Relaxed surfaces of Mn5Ga (Cmmm)

Miller indices refer to the conventional cell with roughly a = 3.9 Å, b = 9.3 Å, c = 3.9 Å. A slab's termination, or an adsorbate's site, needn't be the most stable one. Unless it was free, the lattice is the bulk crystal's, which may come from another functional.

A (010) slab with O added as an adsorbate (4 Ga, 20 Mn and 1 O atoms, net moment 3.7 μB), relaxed in RPBE with the first 16 atoms held:
25
Lattice="3.7876 3.7851 0 -3.7876 3.7851 0 0 0 23.1869" pbc="T T F"
Ga 0 1.893 5.916
Ga 0 5.678 5.916
Mn -1.894 3.785 5.955
Mn 1.894 3.785 5.955
Mn 0 0 7.692
Mn -1.894 1.893 7.748
Mn 1.894 1.893 7.748
Mn 0 3.785 7.692
Mn 0 1.893 9.416
Mn -1.894 3.785 9.445
Mn 1.894 3.785 9.445
Mn 0 5.678 9.416
Mn 0 0 11.242
Ga -1.894 1.893 11.242
Ga 1.894 1.893 11.242
Mn 0 3.785 11.242
Mn -1.894 3.785 12.927
Mn 0 1.893 13.093
Mn 1.894 3.785 13.08
Mn 0 5.678 13.093
Mn -1.894 1.979 14.76
Mn -3.776 3.785 14.805
Mn -0.012 3.785 14.805
Mn -1.894 5.591 14.76
O -1.894 3.785 15.698

A (010) slab (4 Ga and 20 Mn atoms, net moment 4.9 μB), relaxed in RPBE with the first 16 atoms held:
24
Lattice="3.7876 3.7851 0 -3.7876 3.7851 0 0 0 23.1869" pbc="T T F"
Ga 0 1.893 5.916
Ga 0 5.678 5.916
Mn -1.894 3.785 5.955
Mn 1.894 3.785 5.955
Mn 0 0 7.692
Mn -1.894 1.893 7.748
Mn 1.894 1.893 7.748
Mn 0 3.785 7.692
Mn 0 1.893 9.416
Mn -1.894 3.785 9.445
Mn 1.894 3.785 9.445
Mn 0 5.678 9.416
Mn 0 0 11.242
Ga -1.894 1.893 11.242
Ga 1.894 1.893 11.242
Mn 0 3.785 11.242
Mn -1.894 3.785 13.039
Mn 0 1.893 13.054
Mn 1.894 3.785 13.051
Mn 0 5.678 13.054
Mn -1.894 1.894 14.711
Mn -3.78 3.785 14.736
Mn -0.008 3.785 14.736
Mn -1.894 5.676 14.711
